Relaxed structures from a DFT study of Cu on W's site at the 1/2⟨111⟩ 71° mixed dislocation in W (Im-3m)

They can include metastable forms and reference structures, such as a clean host or a free molecule. Learned potentials proposed many of the starting structures, and made any amorphous part.

The defect in the dipole's cell (CuW608), relaxed in PBEsol with the first 411 atoms held:
609
Lattice="37.532 0 -0.4553 1.2473 31.2353 0.4388 0 0 8.1959" pbc="T T T"
W 36.922 8.81 -0.157
W 25.342 1.913 -0.13
W 33.29 2.059 -0.055
W 29.279 4.149 -0.1
W 21.42 4.219 -0.142
W 37.208 4.397 -0.07
W 25.363 6.362 -0.116
W 33.159 6.452 -0.11
W 17.566 6.561 -0.118
W 29.231 8.595 -0.12
W 21.526 8.669 -0.101
W 17.797 11.057 -0.054
W 37.399 0.061 0.01
W 13.908 8.953 -0.039
W 6.756 9.249 0.12
W 10.371 11.446 0.058
W 6.653 13.708 0.131
W 2.994 11.273 0.212
W 22.564 31.059 0.244
W 3.523 6.744 0.343
W 30.574 30.956 0.372
W 3.838 2.419 0.469
W 34.691 28.949 0.456
W 7.911 0.322 0.568
W 7.907 4.784 0.565
W 15.943 0.062 0.672
W 20.04 2.066 0.737
W 11.978 2.424 0.666
W 35.546 11.012 0.735
W 27.98 1.911 0.811
W 24.043 4.155 0.781
W 31.907 4.207 0.823
W 16.131 4.413 0.751
W 27.957 6.356 0.797
W 20.171 6.474 0.792
W 35.771 6.537 0.798
W 12.288 6.76 0.789
W 24.091 8.611 0.802
W 31.803 8.641 0.783
W 16.423 8.842 0.838
W 20.313 10.959 0.836
W 35.968 2.169 0.872
W 12.826 11.303 0.92
W 16.62 13.393 0.892
W 16.709 17.959 0.935
W 9.076 9.259 1.008
W 9.16 13.718 0.997
W 12.926 15.843 0.955
W 9.161 18.182 1.005
W 5.337 20.39 1.029
W 12.977 20.359 0.983
W 1.452 22.523 1.033
W 16.852 22.491 0.982
W 9.16 22.655 1.008
W 13.052 24.835 1.013
W 5.264 24.85 1.003
W 1.271 26.945 0.972
W 17.036 26.93 1.043
W 9.16 27.111 1.008
W 5.193 29.272 0.968
W 13.122 29.267 1.047
W 5.451 11.428 1.072
W 1.678 13.475 1.123
W 5.385 15.907 1.051
W 1.591 18.018 1.079
W 21.138 28.942 1.104
W 1.912 8.925 1.174
W 25.244 30.956 1.188
W 2.36 4.516 1.311
W 6.277 6.861 1.318
W 33.258 31.059 1.315
W 2.561 0.18 1.399
W 6.558 2.53 1.437
W 37.383 29.07 1.386
W 10.575 0.283 1.526
W 14.682 2.297 1.61
W 10.719 4.663 1.593
W 22.698 1.971 1.667
W 30.627 1.967 1.747
W 26.66 4.128 1.707
W 18.784 4.309 1.671
W 34.549 4.293 1.742
W 22.768 6.404 1.702
W 30.556 6.389 1.712
W 14.949 6.658 1.708
W 26.66 8.584 1.707
W 18.968 8.748 1.732
W 34.368 8.715 1.682
W 11.452 9.096 1.848
W 15.3 11.17 1.795
W 15.421 15.735 1.838
W 7.911 11.514 1.931
W 11.654 13.638 1.864
W 7.902 15.95 1.929
W 11.69 18.141 1.892
W 15.507 20.279 1.878
W 7.886 20.421 1.924
W 4.017 22.598 1.932
W 11.729 22.629 1.912
W 15.649 24.765 1.923
W 7.863 24.883 1.917
W 3.912 27.032 1.891
W 11.777 27.084 1.933
W 7.839 29.327 1.903
W 4.376 9.074 2.019
W 4.16 13.613 1.998
W 4.102 18.114 1.963
W 15.78 29.173 1.978
W 19.877 31.177 2.043
W 0.517 11.131 2.072
W 27.909 30.916 2.146
W 0.861 6.637 2.158
W 35.952 31.177 2.249
W 5.245 0.282 2.342
W 1.129 2.289 2.257
W 5.096 4.655 2.27
W 9.261 2.533 2.429
W 13.256 0.18 2.469
W 17.369 2.176 2.541
W 9.531 6.867 2.54
W 25.342 1.913 2.602
W 29.279 4.149 2.632
W 21.42 4.219 2.59
W 13.451 4.529 2.555
W 25.363 6.362 2.616
W 33.159 6.452 2.622
W 17.566 6.561 2.614
W 29.231 8.595 2.612
W 21.526 8.669 2.631
W 36.922 8.81 2.575
W 37.399 0.061 2.742
W 33.29 2.059 2.677
W 37.208 4.397 2.662
W 13.908 8.953 2.693
W 17.797 11.057 2.678
W 14.137 13.515 2.74
W 10.371 11.446 2.79
W 10.42 15.925 2.807
W 14.206 18.062 2.78
W 6.628 18.173 2.849
W 10.435 20.409 2.82
W 6.588 22.644 2.835
W 14.294 22.57 2.815
W 2.66 24.786 2.824
W 10.456 24.877 2.831
W 6.541 27.09 2.815
W 2.529 29.18 2.769
W 10.478 29.326 2.844
W 6.756 9.249 2.852
W 2.994 11.273 2.944
W 6.653 13.708 2.863
W 2.88 15.809 2.904
W 2.798 20.323 2.869
W 14.401 27.02 2.856
W 18.451 29.062 2.905
W 22.564 31.059 2.976
W 3.523 6.744 3.075
W 30.574 30.956 3.104
W 3.838 2.419 3.201
W 34.69 28.949 3.188
W 7.911 0.322 3.3
W 7.907 4.784 3.297
W 15.943 0.062 3.404
W 11.978 2.424 3.398
W 27.98 1.911 3.543
W 20.04 2.066 3.469
W 24.043 4.155 3.513
W 16.131 4.413 3.483
W 27.957 6.356 3.529
W 20.171 6.474 3.524
W 35.771 6.537 3.53
W 12.288 6.76 3.521
W 24.091 8.611 3.534
W 31.803 8.641 3.515
W 35.546 11.012 3.467
W 35.968 2.169 3.604
W 31.907 4.207 3.555
W 16.423 8.842 3.57
W 20.313 10.959 3.568
W 16.62 13.393 3.624
W 9.076 9.259 3.741
W 12.826 11.303 3.652
W 9.16 13.718 3.729
W 12.926 15.843 3.687
W 16.709 17.959 3.667
W 9.161 18.182 3.737
W 12.977 20.359 3.715
W 16.852 22.491 3.714
W 9.16 22.655 3.74
W 13.052 24.835 3.745
W 5.264 24.85 3.735
W 1.271 26.945 3.704
W 9.16 27.111 3.74
W 5.193 29.272 3.7
W 5.451 11.428 3.804
W 5.385 15.907 3.783
W 1.591 18.018 3.811
W 5.337 20.39 3.761
W 1.452 22.523 3.765
W 17.036 26.93 3.775
W 21.138 28.942 3.835
W 13.122 29.267 3.779
W 1.912 8.925 3.906
W 1.678 13.475 3.855
W 25.244 30.956 3.92
W 2.36 4.516 4.043
W 6.277 6.861 4.05
W 33.258 31.059 4.047
W 2.561 0.18 4.131
W 37.383 29.07 4.118
W 6.558 2.53 4.169
W 10.576 0.283 4.258
W 14.682 2.297 4.342
W 10.719 4.663 4.325
W 22.698 1.971 4.399
W 26.66 4.128 4.439
W 18.784 4.309 4.403
W 22.768 6.404 4.434
W 30.556 6.389 4.444
W 14.949 6.658 4.44
W 26.66 8.584 4.439
W 34.368 8.715 4.414
W 30.627 1.967 4.479
W 34.549 4.293 4.474
W 18.968 8.748 4.464
W 15.3 11.17 4.526
W 11.452 9.096 4.58
W 11.655 13.638 4.596
W 15.421 15.735 4.57
W 11.69 18.141 4.624
W 15.507 20.279 4.61
W 11.729 22.629 4.644
W 7.863 24.883 4.649
W 3.912 27.032 4.623
W 7.839 29.327 4.635
W 7.911 11.514 4.663
W 4.16 13.613 4.73
W 7.902 15.95 4.661
W 4.102 18.114 4.695
W 7.886 20.421 4.656
W 4.017 22.598 4.664
W 15.649 24.765 4.655
W 11.777 27.084 4.665
W 15.78 29.173 4.71
W 4.376 9.074 4.751
W 0.517 11.131 4.804
W 19.877 31.177 4.775
W 0.861 6.637 4.89
W 27.908 30.916 4.878
W 1.129 2.289 4.989
W 5.096 4.655 5.002
W 35.952 31.177 4.981
W 5.245 0.282 5.074
W 13.256 0.18 5.201
W 9.261 2.533 5.161
W 25.342 1.913 5.334
W 17.369 2.176 5.273
W 21.42 4.219 5.322
W 13.451 4.529 5.287
W 25.363 6.362 5.348
W 17.566 6.561 5.346
W 9.53 6.866 5.272
W 29.231 8.595 5.344
W 36.922 8.81 5.307
W 33.29 2.059 5.409
W 29.279 4.149 5.364
W 37.207 4.397 5.394
W 33.159 6.452 5.354
W 21.526 8.669 5.363
W 13.908 8.953 5.425
W 17.797 11.057 5.41
W 37.399 0.061 5.474
W 10.371 11.446 5.522
W 14.137 13.515 5.472
W 10.42 15.925 5.539
W 14.206 18.062 5.511
W 14.294 22.57 5.547
W 6.541 27.09 5.547
W 2.529 29.18 5.501
W 6.756 9.249 5.584
W 6.653 13.708 5.595
W 2.88 15.809 5.636
W 6.628 18.173 5.581
W 2.798 20.323 5.601
W 10.435 20.409 5.552
W 6.588 22.644 5.567
W 2.66 24.786 5.556
W 10.456 24.877 5.563
W 14.401 27.02 5.588
W 18.451 29.062 5.637
W 10.478 29.326 5.576
W 2.994 11.273 5.676
W 22.564 31.059 5.708
W 3.523 6.744 5.807
W 30.574 30.956 5.836
W 3.838 2.419 5.933
W 34.69 28.949 5.92
W 7.911 0.322 6.032
W 7.907 4.784 6.029
W 15.943 0.062 6.136
W 11.978 2.424 6.13
W 20.04 2.066 6.201
W 24.043 4.155 6.245
W 16.131 4.413 6.215
W 31.803 8.641 6.246
W 35.546 11.012 6.199
W 27.98 1.911 6.275
W 35.968 2.169 6.336
W 31.907 4.207 6.287
W 27.957 6.356 6.261
W 20.171 6.474 6.256
W 35.771 6.537 6.262
W 12.288 6.76 6.253
W 24.091 8.611 6.266
W 16.423 8.842 6.302
W 20.313 10.959 6.3
W 12.826 11.303 6.384
W 16.62 13.393 6.356
W 12.926 15.843 6.419
W 16.709 17.959 6.399
W 12.977 20.359 6.447
W 16.852 22.491 6.446
W 1.271 26.945 6.436
W 5.193 29.272 6.432
W 9.076 9.26 6.472
W 5.451 11.428 6.536
W 9.16 13.718 6.46
W 5.385 15.907 6.515
W 1.591 18.018 6.543
W 9.161 18.182 6.469
W 5.337 20.39 6.493
W 1.452 22.523 6.497
W 9.16 22.655 6.472
W 13.052 24.835 6.477
W 5.264 24.85 6.467
W 17.036 26.93 6.507
W 9.16 27.111 6.472
W 13.122 29.267 6.511
W 1.912 8.925 6.638
W 1.678 13.475 6.587
W 21.138 28.942 6.567
W 25.244 30.956 6.652
W 2.36 4.516 6.775
W 6.277 6.861 6.782
W 33.258 31.059 6.779
W 2.561 0.18 6.863
W 6.558 2.53 6.901
W 37.383 29.07 6.85
W 10.575 0.283 6.99
W 22.698 1.971 7.132
W 14.682 2.297 7.074
W 18.784 4.309 7.135
W 10.719 4.663 7.057
W 34.368 8.715 7.146
W 30.627 1.967 7.211
W 26.66 4.128 7.171
W 34.549 4.293 7.206
W 22.768 6.404 7.166
W 30.556 6.389 7.176
W 14.949 6.658 7.172
W 26.66 8.584 7.171
W 18.968 8.748 7.196
W 11.452 9.096 7.312
W 15.3 11.17 7.259
W 11.654 13.638 7.328
W 15.421 15.735 7.302
W 15.507 20.279 7.342
W 7.911 11.514 7.395
W 7.902 15.95 7.393
W 4.102 18.114 7.427
W 11.69 18.141 7.356
W 7.886 20.421 7.388
W 4.017 22.598 7.396
W 11.729 22.629 7.376
W 15.649 24.765 7.387
W 7.863 24.883 7.381
W 3.912 27.032 7.355
W 11.777 27.084 7.397
W 15.78 29.173 7.442
W 7.839 29.327 7.367
W 4.376 9.074 7.483
W 0.517 11.131 7.536
W 4.16 13.613 7.462
W 19.877 31.177 7.507
W 0.861 6.637 7.622
W 27.909 30.916 7.61
W 1.129 2.289 7.721
W 5.096 4.655 7.734
W 35.952 31.177 7.713
W 5.245 0.282 7.806
W 13.256 0.18 7.933
W 9.261 2.532 7.893
W 17.369 2.176 8.005
W 13.451 4.529 8.019
W 9.531 6.866 8.004
W 14.137 13.515 8.204
W 14.206 18.062 8.244
W 2.529 29.18 8.234
W 10.42 15.925 8.271
W 6.628 18.173 8.313
W 2.798 20.323 8.333
W 10.435 20.409 8.284
W 6.588 22.644 8.299
W 14.294 22.57 8.279
W 2.66 24.786 8.288
W 10.456 24.877 8.295
W 14.401 27.02 8.32
W 6.541 27.09 8.279
W 10.478 29.326 8.308
W 2.88 15.809 8.368
W 18.451 29.062 8.369
W 33.021 10.917 -0.154
W 36.725 13.342 -0.214
W 25.386 10.832 -0.106
W 29.191 13.07 -0.135
W 21.615 13.179 -0.066
W 26.283 24.358 0.173
W 22.37 26.709 0.158
W 26.56 28.703 0.285
W 30.723 26.581 0.447
W 35.298 20.108 0.644
W 34.957 24.601 0.556
W 35.43 15.555 0.69
W 31.653 17.632 0.719
W 31.432 22.16 0.695
W 27.934 10.82 0.79
W 24.131 13.101 0.822
W 31.717 13.127 0.75
W 27.918 15.292 0.785
W 24.173 17.606 0.846
Cu 27.91 19.682 0.784
W 20.402 15.506 0.875
W 20.527 20.07 0.917
W 24.383 22.139 0.865
W 20.873 24.58 1.005
W 25.102 26.574 1.118
W 29.26 28.705 1.278
W 29.545 24.365 1.396
W 33.459 26.721 1.404
W 37.803 20.227 1.523
W 33.9 22.312 1.54
W 37.58 24.7 1.461
W 34.228 13.223 1.635
W 37.919 15.685 1.57
W 34.136 17.765 1.591
W 30.364 19.808 1.64
W 22.844 10.881 1.73
W 30.482 10.85 1.685
W 26.66 13.061 1.708
W 30.433 15.334 1.666
W 26.66 17.518 1.716
W 26.752 21.97 1.69
W 19.112 13.28 1.779
W 22.898 15.4 1.757
W 19.203 17.847 1.821
W 23.002 19.937 1.796
W 19.401 22.397 1.875
W 23.532 24.476 1.922
W 19.69 26.825 1.963
W 23.843 28.813 2.047
W 27.913 26.447 2.148
W 31.981 28.819 2.246
W 36.144 26.841 2.33
W 36.428 22.428 2.417
W 32.293 24.491 2.372
W 36.725 13.342 2.519
W 32.936 15.433 2.542
W 36.625 17.898 2.473
W 32.815 19.967 2.501
W 25.385 10.83 2.626
W 33.021 10.918 2.577
W 29.191 13.069 2.597
W 25.401 15.314 2.639
W 29.153 17.561 2.563
W 25.483 19.789 2.63
W 29.064 21.953 2.587
W 21.615 13.178 2.666
W 17.911 15.62 2.722
W 21.69 17.726 2.704
W 18.026 20.183 2.768
W 21.919 22.285 2.752
W 18.255 24.677 2.831
W 26.278 24.368 2.9
W 22.371 26.71 2.891
W 26.56 28.704 3.017
W 30.721 26.58 3.177
W 34.956 24.601 3.288
W 35.43 15.556 3.421
W 35.298 20.108 3.375
W 31.437 22.17 3.432
W 27.934 10.821 3.522
W 31.717 13.127 3.483
W 27.921 15.291 3.518
W 31.655 17.626 3.451
W 27.914 19.724 3.519
W 24.132 13.101 3.554
W 20.403 15.506 3.607
W 24.171 17.605 3.581
W 24.377 22.141 3.593
W 20.525 20.07 3.65
W 20.874 24.579 3.737
W 25.104 26.574 3.853
W 29.26 28.706 4.01
W 29.534 24.365 4.124
W 33.458 26.721 4.135
W 37.58 24.701 4.193
W 37.919 15.685 4.301
W 34.138 17.767 4.323
W 37.802 20.226 4.255
W 33.903 22.311 4.272
W 30.482 10.85 4.417
W 26.658 13.059 4.44
W 34.228 13.223 4.367
W 30.429 15.342 4.391
W 26.664 17.522 4.445
W 30.364 19.81 4.373
W 26.75 21.976 4.428
W 22.844 10.882 4.462
W 19.112 13.28 4.511
W 22.897 15.397 4.488
W 23.009 19.936 4.521
W 19.203 17.847 4.553
W 19.401 22.397 4.607
W 23.536 24.478 4.653
W 19.69 26.826 4.694
W 23.843 28.813 4.779
W 27.912 26.449 4.881
W 31.98 28.818 4.978
W 36.427 22.428 5.149
W 32.293 24.494 5.106
W 36.143 26.841 5.062
W 36.624 17.897 5.205
W 32.812 19.965 5.238
W 33.021 10.917 5.31
W 29.192 13.068 5.329
W 36.725 13.342 5.251
W 32.937 15.431 5.275
W 29.164 17.532 5.317
W 29.061 21.986 5.333
W 25.386 10.831 5.358
W 21.615 13.179 5.398
W 25.406 15.325 5.374
W 21.688 17.728 5.437
W 25.456 19.793 5.388
W 17.912 15.62 5.455
W 18.027 20.182 5.501
W 21.918 22.284 5.484
W 26.297 24.358 5.64
W 18.255 24.677 5.563
W 22.37 26.709 5.623
W 26.56 28.704 5.749
W 30.721 26.581 5.907
W 34.956 24.601 6.02
W 35.299 20.108 6.107
W 31.716 13.127 6.214
W 27.916 15.29 6.248
W 35.429 15.556 6.153
W 31.656 17.63 6.18
W 27.906 19.723 6.242
W 31.437 22.163 6.163
W 27.934 10.821 6.254
W 24.131 13.1 6.286
W 20.403 15.506 6.339
W 24.172 17.6 6.31
W 24.378 22.15 6.325
W 20.526 20.07 6.382
W 20.874 24.58 6.468
W 25.104 26.572 6.583
W 29.26 28.706 6.742
W 29.552 24.374 6.864
W 37.58 24.701 6.925
W 33.458 26.722 6.867
W 37.92 15.685 7.034
W 37.804 20.227 6.988
W 33.902 22.312 7.005
W 30.483 10.849 7.149
W 34.228 13.222 7.099
W 30.435 15.331 7.126
W 34.136 17.765 7.056
W 30.336 19.806 7.131
W 22.844 10.882 7.194
W 26.659 13.06 7.173
W 19.112 13.28 7.243
W 22.898 15.399 7.222
W 26.675 17.551 7.199
W 26.747 21.942 7.175
W 19.203 17.848 7.285
W 23.006 19.938 7.258
W 19.401 22.397 7.339
W 23.535 24.476 7.387
W 19.689 26.826 7.426
W 23.842 28.814 7.512
W 27.911 26.447 7.614
W 31.98 28.818 7.71
W 32.297 24.491 7.837
W 36.144 26.841 7.794
W 36.624 17.898 7.936
W 36.427 22.428 7.88
W 32.936 15.434 8.007
W 29.167 17.527 8.047
W 32.819 19.966 7.963
W 25.403 15.316 8.1
W 25.455 19.791 8.121
W 29.059 21.981 8.072
W 17.912 15.62 8.186
W 21.69 17.727 8.169
W 18.026 20.183 8.233
W 21.921 22.285 8.216
W 18.255 24.677 8.295
